Relaxed structures: Ag(001) on Al-ended Ti2AlN(0001) (211 MAX structure)

The metal film is strained to fit the substrate, and the learned potential PET-MAD placed it. DFT then relaxed the substrate's upper half and the film's two nearest planes, with the rest of the film rigid.

The substrate's slab alone (24 Al, 24 N and 48 Ti atoms), relaxed in r2SCAN+rVV10:
96
Lattice="-4.4564 7.7187 0 -7.4273 -7.7187 0 0 0 30.8449" pbc="T T F"
Ti -7.429 -6.002 5.5
Ti -8.915 -3.429 5.5
Ti -5.944 -3.429 5.5
Ti -10.4 -0.856 5.5
Ti -7.429 -0.856 5.5
Ti -4.458 -0.856 5.5
Ti -1.487 -0.856 5.5
Ti -8.915 1.717 5.5
Ti -5.944 1.717 5.5
Ti -2.973 1.717 5.5
Ti -7.429 4.29 5.5
Ti -4.458 4.29 5.5
N -5.944 -5.144 6.629
N -7.43 -2.571 6.629
N -4.459 -2.571 6.629
N -8.915 0.002 6.629
N -5.944 0.002 6.629
N -2.973 0.002 6.629
N -0.002 0.002 6.629
N -7.429 2.575 6.629
N -4.459 2.575 6.629
N -1.488 2.575 6.629
N -5.944 5.148 6.629
N -2.973 5.148 6.629
Ti -7.429 -4.287 7.791
Ti -4.458 -4.287 7.791
Ti -8.915 -1.714 7.791
Ti -5.944 -1.714 7.791
Ti -2.973 -1.714 7.791
Ti -10.4 0.859 7.791
Ti -7.429 0.859 7.791
Ti -4.458 0.859 7.791
Ti -1.487 0.859 7.791
Ti -5.944 3.432 7.791
Ti -2.973 3.432 7.791
Ti -4.458 6.005 7.791
Al -7.427 -6.003 10.035
Al -8.913 -3.431 10.035
Al -5.942 -3.431 10.035
Al -10.398 -0.858 10.035
Al -7.427 -0.858 10.035
Al -4.456 -0.858 10.035
Al -1.485 -0.858 10.035
Al -8.913 1.715 10.035
Al -5.942 1.715 10.035
Al -2.971 1.715 10.035
Al -7.427 4.288 10.035
Al -4.456 4.288 10.035
Ti -7.427 -4.288 12.27
Ti -4.456 -4.288 12.27
Ti -8.913 -1.715 12.27
Ti -5.942 -1.715 12.27
Ti -2.971 -1.715 12.27
Ti -10.398 0.858 12.27
Ti -7.427 0.858 12.27
Ti -4.456 0.858 12.27
Ti -1.486 0.858 12.27
Ti -5.942 3.43 12.27
Ti -2.971 3.43 12.27
Ti -4.456 6.003 12.27
N -5.942 -5.146 13.432
N -7.427 -2.573 13.432
N -4.456 -2.573 13.432
N -8.913 0 13.432
N -5.942 0 13.432
N -2.971 0 13.432
N 0 0 13.432
N -7.427 2.573 13.432
N -4.456 2.573 13.432
N -1.485 2.573 13.432
N -5.942 5.146 13.432
N -2.971 5.146 13.432
Ti -7.427 -6.003 14.613
Ti -8.913 -3.431 14.613
Ti -5.942 -3.431 14.613
Ti -10.398 -0.858 14.613
Ti -7.427 -0.858 14.613
Ti -4.456 -0.858 14.613
Ti -1.485 -0.858 14.613
Ti -8.913 1.715 14.613
Ti -5.942 1.715 14.613
Ti -2.971 1.715 14.613
Ti -7.427 4.288 14.613
Ti -4.456 4.288 14.613
Al -7.427 -4.288 16.838
Al -4.456 -4.288 16.838
Al -8.913 -1.715 16.838
Al -5.942 -1.715 16.838
Al -2.971 -1.715 16.838
Al -10.398 0.858 16.838
Al -7.427 0.858 16.838
Al -4.456 0.858 16.838
Al -1.485 0.858 16.838
Al -5.942 3.431 16.838
Al -2.971 3.431 16.838
Al -4.456 6.003 16.838

The strained film alone (44 Ag atoms), relaxed in r2SCAN+rVV10:
44
Lattice="-4.4564 7.7187 0 -7.4273 -7.7187 0 0 0 30.8449" pbc="T T F"
Ag -7.749 -5.238 19.104
Ag -4.913 -4.537 19.104
Ag -8.289 -2.432 19.104
Ag -5.453 -1.73 19.104
Ag -2.617 -1.028 19.104
Ag -11.665 -0.326 19.104
Ag -8.829 0.375 19.104
Ag -5.993 1.077 19.104
Ag -3.157 1.779 19.104
Ag -6.533 3.884 19.104
Ag -3.697 4.585 19.104
Ag -6.06 -6.29 21.11
Ag -9.436 -4.185 21.11
Ag -6.6 -3.484 21.11
Ag -3.764 -2.782 21.11
Ag -9.976 -1.378 21.11
Ag -7.14 -0.677 21.11
Ag -4.304 0.025 21.11
Ag -1.468 0.727 21.11
Ag -7.68 2.13 21.11
Ag -4.845 2.832 21.11
Ag -5.385 5.639 21.11
Ag -7.746 -5.235 23.16
Ag -4.91 -4.534 23.16
Ag -8.286 -2.429 23.16
Ag -5.45 -1.727 23.16
Ag -2.614 -1.025 23.16
Ag -11.662 -0.324 23.16
Ag -8.826 0.378 23.16
Ag -5.99 1.08 23.16
Ag -3.154 1.782 23.16
Ag -6.53 3.887 23.16
Ag -3.695 4.588 23.16
Ag -6.058 -6.288 25.198
Ag -9.434 -4.183 25.198
Ag -6.598 -3.481 25.198
Ag -3.762 -2.78 25.198
Ag -9.974 -1.376 25.198
Ag -7.138 -0.674 25.198
Ag -4.302 0.027 25.198
Ag -1.466 0.729 25.198
Ag -7.678 2.132 25.198
Ag -4.842 2.834 25.198
Ag -5.382 5.641 25.198
